Relaxed crystal structures

BaSrCaMoO6 (F-43m), relaxed in r2SCAN:
{"group": "F-43m", "cell": {"a": 8.32}, "sites": [["Ba", "4a", 0, 0, 0], ["Sr", "4b", 0.5, 0.5, 0.5], ["Ca", "4c", 0.25, 0.25, 0.25], ["Mo", "4d", 0.75, 0.75, 0.75], ["O", "24g", 0.52, 0.25, 0.25]]}

Ba8Sr8Ca8Mo7SeO48 (F-43m), relaxed in r2SCAN:
{"group": "F-43m", "cell": {"a": 16.589}, "sites": [["Ba", "16e", 0.1251, 0.1251, 0.1251], ["Ba", "16e", 0.6249, 0.6249, 0.6249], ["Sr", "16e", 0.3744, 0.3744, 0.3744], ["Sr", "16e", 0.8735, 0.8735, 0.8735], ["Ca", "4a", 0, 0, 0], ["Ca", "4b", 0.5, 0.5, 0.5], ["Ca", "24g", 0.5028, 0.25, 0.25], ["Mo", "4c", 0.25, 0.25, 0.25], ["Mo", "24f", 0.2498, 0, 0], ["Se", "4d", 0.75, 0.75, 0.75], ["O", "24f", 0.135, 0, 0], ["O", "24f", 0.365, 0, 0], ["O", "24g", 0.1343, 0.25, 0.25], ["O", "24g", 0.6405, 0.25, 0.25], ["O", "96i", 0.0002, 0.1154, 0.75]]}

Ba8Sr8Ca7SnMo8O48 (F-43m), relaxed in r2SCAN:
{"group": "F-43m", "cell": {"a": 16.603}, "sites": [["Ba", "16e", 0.1274, 0.1274, 0.1274], ["Ba", "16e", 0.6236, 0.6236, 0.6236], ["Sr", "16e", 0.3788, 0.3788, 0.3788], ["Sr", "16e", 0.8706, 0.8706, 0.8706], ["Ca", "4a", 0, 0, 0], ["Ca", "24g", 0.0008, 0.25, 0.25], ["Sn", "4b", 0.5, 0.5, 0.5], ["Mo", "4c", 0.25, 0.25, 0.25], ["Mo", "4d", 0.75, 0.75, 0.75], ["Mo", "24f", 0.2476, 0, 0], ["O", "24f", 0.1352, 0, 0], ["O", "24f", 0.3752, 0, 0], ["O", "24g", 0.1348, 0.25, 0.25], ["O", "24g", 0.6346, 0.25, 0.25], ["O", "96i", 0.0002, 0.1148, 0.2527]]}

Ba8Sr8Ca8Mo8O47S (Imm2), relaxed in r2SCAN:
{"group": "Imm2", "cell": {"a": 11.744, "b": 11.814, "c": 16.924}, "sites": [["Ba", "4c", 0.2434, 0, 0], ["Ba", "4c", 0.2475, 0, 0.4954], ["Ba", "4d", 0, 0.2468, 0.75], ["Ba", "4d", 0, 0.2479, 0.2405], ["Sr", "4c", 0.2422, 0, 0.7545], ["Sr", "4c", 0.2611, 0, 0.2541], ["Sr", "4d", 0, 0.2335, 0.4948], ["Sr", "4d", 0, 0.2473, 0.0069], ["Ca", "2a", 0, 0, 0.1212], ["Ca", "2a", 0, 0, 0.6213], ["Ca", "2b", 0, 0.5, 0.111], ["Ca", "2b", 0, 0.5, 0.6365], ["Ca", "8e", 0.2467, 0.2534, 0.3713], ["Mo", "2a", 0, 0, 0.3667], ["Mo", "2a", 0, 0, 0.8728], ["Mo", "2b", 0, 0.5, 0.347], ["Mo", "2b", 0, 0.5, 0.8729], ["Mo", "8e", 0.2469, 0.2502, 0.6203], ["O", "2a", 0, 0, 0.2538], ["O", "2a", 0, 0, 0.482], ["O", "2a", 0, 0, 0.7564], ["O", "2a", 0, 0, 0.9846], ["O", "2b", 0, 0.5, 0.2378], ["O", "2b", 0, 0.5, 0.7619], ["O", "2b", 0, 0.5, 0.9819], ["O", "8e", 0.1143, 0.3882, 0.3535], ["O", "8e", 0.1152, 0.1146, 0.3671], ["O", "8e", 0.1157, 0.1138, 0.8701], ["O", "8e", 0.118, 0.3849, 0.8692], ["O", "8e", 0.1308, 0.1377, 0.6159], ["O", "8e", 0.1315, 0.1397, 0.1132], ["O", "8e", 0.1346, 0.3602, 0.1007], ["O", "8e", 0.1454, 0.3701, 0.6446], ["O", "8e", 0.2212, 0.2656, 0.5065], ["O", "8e", 0.2394, 0.2745, 0.2319], ["S", "2b", 0, 0.5, 0.4906]]}

Ba8Sr8Ca7ZnMo8O48 (F-43m), relaxed in r2SCAN:
{"group": "F-43m", "cell": {"a": 16.575}, "sites": [["Ba", "16e", 0.1267, 0.1267, 0.1267], ["Ba", "16e", 0.6231, 0.6231, 0.6231], ["Sr", "16e", 0.3806, 0.3806, 0.3806], ["Sr", "16e", 0.873, 0.873, 0.873], ["Ca", "4a", 0, 0, 0], ["Ca", "24g", 0.0007, 0.25, 0.25], ["Zn", "4b", 0.5, 0.5, 0.5], ["Mo", "4c", 0.25, 0.25, 0.25], ["Mo", "4d", 0.75, 0.75, 0.75], ["Mo", "24f", 0.2515, 0, 0], ["O", "24f", 0.1365, 0, 0], ["O", "24f", 0.3704, 0, 0], ["O", "24g", 0.1347, 0.25, 0.25], ["O", "24g", 0.6347, 0.25, 0.25], ["O", "96i", 0.0001, 0.1149, 0.748]]}

Ba8Sr8Ca7MgMo8O48 (F-43m), relaxed in r2SCAN:
{"group": "F-43m", "cell": {"a": 16.567}, "sites": [["Ba", "16e", 0.126, 0.126, 0.126], ["Ba", "16e", 0.6238, 0.6238, 0.6238], ["Sr", "16e", 0.379, 0.379, 0.379], ["Sr", "16e", 0.8741, 0.8741, 0.8741], ["Ca", "4a", 0, 0, 0], ["Ca", "24g", 0.0005, 0.25, 0.25], ["Mg", "4b", 0.5, 0.5, 0.5], ["Mo", "4c", 0.25, 0.25, 0.25], ["Mo", "4d", 0.75, 0.75, 0.75], ["Mo", "24f", 0.2527, 0, 0], ["O", "24f", 0.1368, 0, 0], ["O", "24f", 0.3711, 0, 0], ["O", "24g", 0.1347, 0.25, 0.25], ["O", "24g", 0.6346, 0.25, 0.25], ["O", "96i", 0, 0.1149, 0.2522]]}

Ba8Sr8Ca8WMo7O48 (F-43m), relaxed in r2SCAN:
{"group": "F-43m", "cell": {"a": 16.643}, "sites": [["Ba", "16e", 0.1247, 0.1247, 0.1247], ["Ba", "16e", 0.625, 0.625, 0.625], ["Sr", "16e", 0.3754, 0.3754, 0.3754], ["Sr", "16e", 0.8748, 0.8748, 0.8748], ["Ca", "4a", 0, 0, 0], ["Ca", "4b", 0.5, 0.5, 0.5], ["Ca", "24g", 0.0001, 0.25, 0.25], ["W", "4c", 0.25, 0.25, 0.25], ["Mo", "4d", 0.75, 0.75, 0.75], ["Mo", "24f", 0.25, 0, 0], ["O", "24f", 0.135, 0, 0], ["O", "24f", 0.365, 0, 0], ["O", "24g", 0.1348, 0.25, 0.25], ["O", "24g", 0.635, 0.25, 0.25], ["O", "96i", 0, 0.115, 0.75]]}

Ba8Sr8Ca8Mo7TeO48 (F-43m), relaxed in r2SCAN:
{"group": "F-43m", "cell": {"a": 16.64}, "sites": [["Ba", "16e", 0.1251, 0.1251, 0.1251], ["Ba", "16e", 0.6241, 0.6241, 0.6241], ["Sr", "16e", 0.3745, 0.3745, 0.3745], ["Sr", "16e", 0.8758, 0.8758, 0.8758], ["Ca", "4a", 0, 0, 0], ["Ca", "4b", 0.5, 0.5, 0.5], ["Ca", "24g", 0.5009, 0.25, 0.25], ["Mo", "4c", 0.25, 0.25, 0.25], ["Mo", "24f", 0.25, 0, 0], ["Te", "4d", 0.75, 0.75, 0.75], ["O", "24f", 0.1349, 0, 0], ["O", "24f", 0.365, 0, 0], ["O", "24g", 0.1349, 0.25, 0.25], ["O", "24g", 0.6349, 0.25, 0.25], ["O", "96i", 0.0001, 0.115, 0.25]]}
